Relaxed structures: P4/mmm TiAlN2(001) [rock salt (100)] on Fm-3m NaF(100)

5 cells of TiAlN2(001) on 4 of NaF(100), with [2-10] along [011]; the film is strained by −1.7% and −1.7% in the plane and +1.6% along its normal. The learned potential PET-MAD placed the film on the substrate, for up to three pairs of terminations. DFT then relaxed up to 6 Å on each side of the interface, with the rest of the substrate held and the rest of the film rigid, and the same atoms of each slab alone.

The interface (15 Al, 32 F, 30 N, 32 Na and 15 Ti atoms), relaxed in r2SCAN+rVV10:
124
Lattice="6.4288 0 0 0 6.4288 0 0 0 43.2" pbc="T T F"
Na 1.608 1.605 6.905
Na 4.822 1.605 6.905
F 0.002 3.213 6.869
F 3.216 3.213 6.869
Na 1.608 4.819 6.905
Na 4.822 4.819 6.905
F 0.002 6.427 6.869
F 3.216 6.427 6.869
Na 0.006 0.003 9.18
Na 3.22 0.003 9.18
F 1.615 1.611 9.185
F 4.829 1.611 9.185
Na 0.006 3.217 9.18
Na 3.22 3.217 9.18
F 1.615 4.825 9.185
F 4.829 4.825 9.185
F 0 0 11.474
F 3.214 0 11.474
Na 1.607 1.607 11.474
Na 4.822 1.607 11.474
F 0 3.214 11.474
F 3.214 3.214 11.474
Na 1.607 4.822 11.474
Na 4.822 4.822 11.474
Na 0 0 13.747
Na 3.214 0 13.747
F 1.607 1.607 13.747
F 4.822 1.607 13.747
Na 0 3.214 13.747
Na 3.214 3.214 13.747
F 1.607 4.822 13.747
F 4.822 4.822 13.747
F 0 0 16.02
F 3.214 0 16.02
Na 1.607 1.607 16.02
Na 4.822 1.607 16.02
F 0 3.214 16.02
F 3.214 3.214 16.02
Na 1.607 4.822 16.02
Na 4.822 4.822 16.02
Na 0.005 0.006 18.323
Na 3.207 0.004 18.324
F 1.608 1.612 18.319
F 4.819 1.609 18.323
Na 0.003 3.218 18.319
Na 3.21 3.221 18.319
F 1.605 4.827 18.319
F 4.822 4.829 18.323
Na 1.614 1.629 20.605
Na 4.817 1.622 20.592
F 0.045 3.217 20.64
F 3.165 3.234 20.64
Na 1.595 4.823 20.606
Na 4.822 4.827 20.592
F 0.056 0.011 20.663
F 3.152 0.012 20.663
F 4.876 1.612 22.725
F 4.76 4.854 22.724
Na 3.317 0.108 23.057
Na 6.347 3.112 23.088
Na 3.3 3.352 23.082
Na 6.308 6.358 23.058
F 1.919 1.772 23.536
F 1.288 4.713 23.537
Al 2.198 1.917 25.531
Al 1.01 4.583 25.529
N 1.604 0.036 25.721
N 4.152 1.299 25.7
N 0.28 2.624 25.655
N 2.928 3.878 25.656
N 5.484 5.205 25.699
Al 6.075 0.692 25.918
Al 4.818 3.253 25.888
Al 3.561 5.812 25.919
Ti 1.603 0.037 27.89
N 6.09 0.695 27.898
Ti 4.13 1.343 27.901
N 2.24 1.957 27.92
Ti 0.36 2.633 27.884
N 4.818 3.252 27.888
Ti 2.847 3.872 27.884
N 0.968 4.547 27.921
Ti 5.507 5.162 27.902
N 3.546 5.81 27.898
N 1.604 0.038 30.029
Al 6.102 0.686 30.001
N 4.175 1.323 30.027
Al 2.243 1.964 30.021
N 0.314 2.611 30.024
Al 4.818 3.253 30.004
N 2.893 3.894 30.024
Al 0.965 4.541 30.021
N 5.461 5.182 30.027
Al 3.535 5.819 30
Ti 1.604 0.038 32.139
N 6.104 0.681 32.139
Ti 4.176 1.324 32.139
N 2.247 1.967 32.139
Ti 0.318 2.61 32.139
N 4.818 3.253 32.139
Ti 2.89 3.895 32.139
N 0.961 4.538 32.139
Ti 5.461 5.181 32.139
N 3.533 5.824 32.139
N 1.602 0.038 34.241
Al 6.104 0.682 34.24
N 4.174 1.324 34.241
Al 2.247 1.968 34.24
N 0.317 2.61 34.241
Al 4.818 3.253 34.24
N 2.888 3.895 34.241
Al 0.961 4.539 34.24
N 5.46 5.181 34.241
Al 3.532 5.825 34.24
Ti 1.601 0.037 36.27
N 6.102 0.681 36.334
Ti 4.172 1.323 36.27
N 2.245 1.966 36.334
Ti 0.315 2.609 36.27
N 4.816 3.252 36.334
Ti 2.887 3.894 36.27
N 0.959 4.538 36.334
Ti 5.458 5.18 36.27
N 3.53 5.824 36.334

The strained slab of P4/mmm TiAlN2(001) [rock salt (100)] alone (15 Al, 30 N and 15 Ti atoms), relaxed in r2SCAN+rVV10:
60
Lattice="6.4288 0 0 0 6.4288 0 0 0 24" pbc="T T F"
N 1.604 0.047 6.675
N 4.176 1.332 6.675
N 0.318 2.618 6.675
N 2.89 3.904 6.675
N 5.461 5.19 6.675
Al 6.104 0.689 6.779
Al 2.247 1.975 6.779
Al 4.819 3.261 6.779
Al 0.961 4.547 6.779
Al 3.533 5.832 6.779
Ti 1.604 0.047 8.859
N 6.104 0.69 8.856
Ti 4.176 1.332 8.859
N 2.247 1.975 8.856
Ti 0.319 2.618 8.859
N 4.819 3.261 8.856
Ti 2.89 3.904 8.859
N 0.961 4.547 8.856
Ti 5.462 5.19 8.859
N 3.533 5.832 8.856
N 1.605 0.047 10.99
Al 6.105 0.689 10.976
N 4.176 1.332 10.99
Al 2.248 1.975 10.976
N 0.319 2.618 10.99
Al 4.819 3.261 10.976
N 2.89 3.904 10.99
Al 0.962 4.547 10.976
N 5.462 5.19 10.99
Al 3.533 5.832 10.976
Ti 1.605 0.047 13.103
N 6.105 0.69 13.103
Ti 4.176 1.332 13.103
N 2.248 1.975 13.103
Ti 0.319 2.618 13.103
N 4.819 3.261 13.103
Ti 2.891 3.904 13.103
N 0.962 4.547 13.103
Ti 5.462 5.19 13.103
N 3.534 5.832 13.103
N 1.603 0.047 15.205
Al 6.105 0.69 15.204
N 4.175 1.332 15.205
Al 2.248 1.976 15.204
N 0.318 2.618 15.205
Al 4.819 3.262 15.204
N 2.889 3.904 15.205
Al 0.962 4.547 15.204
N 5.46 5.19 15.205
Al 3.533 5.833 15.204
Ti 1.602 0.046 17.234
Ti 4.173 1.331 17.234
Ti 0.316 2.617 17.234
Ti 2.888 3.903 17.234
Ti 5.459 5.189 17.234
N 6.103 0.689 17.297
N 2.246 1.975 17.297
N 4.817 3.26 17.297
N 0.96 4.546 17.297
N 3.531 5.832 17.297

The interface (15 Al, 32 F, 30 N, 32 Na and 15 Ti atoms), relaxed in r2SCAN+rVV10:
124
Lattice="6.4288 0 0 0 6.4288 0 0 0 43.2" pbc="T T F"
Na 1.608 1.605 6.842
Na 4.822 1.605 6.842
F 0.002 3.213 6.806
F 3.216 3.213 6.806
Na 1.608 4.819 6.842
Na 4.822 4.819 6.842
F 0.002 6.427 6.806
F 3.216 6.427 6.806
Na 0.006 0.003 9.116
Na 3.22 0.003 9.116
F 1.615 1.611 9.122
F 4.829 1.611 9.122
Na 0.006 3.217 9.116
Na 3.22 3.217 9.116
F 1.615 4.825 9.122
F 4.829 4.825 9.122
F 0 0 11.41
F 3.214 0 11.41
Na 1.607 1.607 11.41
Na 4.822 1.607 11.41
F 0 3.214 11.41
F 3.214 3.214 11.41
Na 1.607 4.822 11.41
Na 4.822 4.822 11.41
Na 0 0 13.683
Na 3.214 0 13.683
F 1.607 1.607 13.683
F 4.822 1.607 13.683
Na 0 3.214 13.683
Na 3.214 3.214 13.683
F 1.607 4.822 13.683
F 4.822 4.822 13.683
F 0 0 15.956
F 3.214 0 15.956
Na 1.607 1.607 15.956
Na 4.822 1.607 15.956
F 0 3.214 15.956
F 3.214 3.214 15.956
Na 1.607 4.822 15.956
Na 4.822 4.822 15.956
F 1.605 1.608 18.246
Na 3.212 0.001 18.257
Na 6.428 0.001 18.257
F 4.82 1.608 18.254
Na 3.212 3.215 18.257
Na 6.427 3.215 18.257
F 1.605 4.822 18.254
F 4.82 4.822 18.258
Na 1.603 1.609 20.527
Na 4.818 4.823 20.549
F 0.018 0.021 20.559
F 3.191 0.023 20.559
Na 4.818 1.609 20.557
F 0.016 3.194 20.559
F 3.189 3.196 20.559
Na 1.603 4.823 20.557
F 4.817 1.609 22.801
F 1.602 4.824 22.801
F 4.817 4.823 22.753
Na 3.245 0.036 22.882
Na 6.388 3.183 22.883
Na 3.176 3.253 22.883
Na 0.029 6.396 22.883
F 1.603 1.611 23.287
Ti 1.604 1.617 25.676
N 3.534 0.965 25.757
N 6.103 2.269 25.756
N 2.256 3.547 25.757
N 4.818 4.832 25.845
N 0.952 6.116 25.757
Ti 5.442 0.338 25.857
Ti 4.194 2.897 25.857
Ti 0.325 4.207 25.856
Ti 2.883 5.455 25.857
N 1.604 1.617 27.849
N 5.465 0.337 27.889
Al 3.513 0.98 27.884
Al 6.123 2.254 27.884
N 4.171 2.897 27.889
Al 2.241 3.526 27.884
N 0.324 4.185 27.889
Al 4.818 4.832 27.905
N 2.884 5.478 27.889
Al 0.967 6.136 27.884
Ti 5.461 0.335 30.003
N 3.53 0.973 29.998
Ti 1.604 1.617 30.009
N 6.106 2.261 29.998
Ti 4.176 2.9 30.003
N 2.248 3.544 29.998
Ti 0.321 4.189 30.003
N 4.818 4.832 29.997
Ti 2.886 5.474 30.003
N 0.96 6.119 29.998
N 5.461 0.331 32.116
Al 3.533 0.974 32.116
N 1.604 1.617 32.116
Al 6.104 2.26 32.116
N 4.175 2.903 32.116
Al 2.247 3.546 32.116
N 0.318 4.189 32.116
Al 4.818 4.831 32.116
N 2.89 5.474 32.116
Al 0.961 6.117 32.116
Ti 5.46 0.33 34.226
N 3.532 0.973 34.223
Ti 1.603 1.616 34.226
N 6.104 2.259 34.223
Ti 4.175 2.902 34.226
N 2.247 3.545 34.223
Ti 0.318 4.188 34.226
N 4.818 4.83 34.223
Ti 2.889 5.473 34.226
N 0.961 6.116 34.223
Al 3.531 0.976 36.327
Al 6.103 2.262 36.327
Al 2.245 3.548 36.327
Al 4.817 4.834 36.327
Al 0.96 6.12 36.327
N 5.456 0.331 36.414
N 1.598 1.616 36.414
N 4.17 2.902 36.414
N 0.313 4.188 36.414
N 2.884 5.474 36.414

The strained slab of P4/mmm TiAlN2(001) [rock salt (100)] alone (15 Al, 30 N and 15 Ti atoms), relaxed in r2SCAN+rVV10:
60
Lattice="6.4288 0 0 0 6.4288 0 0 0 24" pbc="T T F"
Ti 5.464 0.332 6.72
N 3.535 0.975 6.661
Ti 1.607 1.618 6.72
N 6.107 2.261 6.661
Ti 4.178 2.903 6.72
N 2.25 3.546 6.661
Ti 0.321 4.189 6.72
N 4.821 4.832 6.661
Ti 2.893 5.475 6.72
N 0.964 6.118 6.661
N 5.464 0.332 8.767
Al 3.535 0.975 8.78
N 1.607 1.618 8.767
Al 6.107 2.261 8.78
N 4.178 2.903 8.767
Al 2.25 3.546 8.78
N 0.321 4.189 8.767
Al 4.821 4.832 8.78
N 2.893 5.475 8.767
Al 0.964 6.118 8.78
Ti 5.464 0.332 10.891
N 3.535 0.975 10.883
Ti 1.607 1.618 10.891
N 6.107 2.261 10.883
Ti 4.178 2.903 10.891
N 2.25 3.546 10.883
Ti 0.321 4.189 10.891
N 4.821 4.832 10.883
Ti 2.893 5.475 10.891
N 0.964 6.118 10.883
N 5.464 0.332 13.002
Al 3.535 0.975 13.002
N 1.607 1.618 13.002
Al 6.107 2.261 13.002
N 4.178 2.904 13.002
Al 2.25 3.546 13.002
N 0.321 4.189 13.002
Al 4.821 4.832 13.002
N 2.893 5.475 13.002
Al 0.964 6.118 13.002
Ti 5.463 0.331 15.111
N 3.535 0.974 15.109
Ti 1.606 1.617 15.111
N 6.107 2.26 15.109
Ti 4.178 2.902 15.111
N 2.249 3.546 15.109
Ti 0.32 4.188 15.111
N 4.821 4.831 15.109
Ti 2.892 5.474 15.111
N 0.964 6.117 15.109
Al 3.534 0.977 17.213
Al 6.106 2.263 17.213
Al 2.248 3.549 17.213
Al 4.82 4.834 17.213
Al 0.963 6.12 17.213
N 5.459 0.331 17.3
N 1.601 1.617 17.3
N 4.173 2.903 17.3
N 0.316 4.189 17.3
N 2.887 5.474 17.3
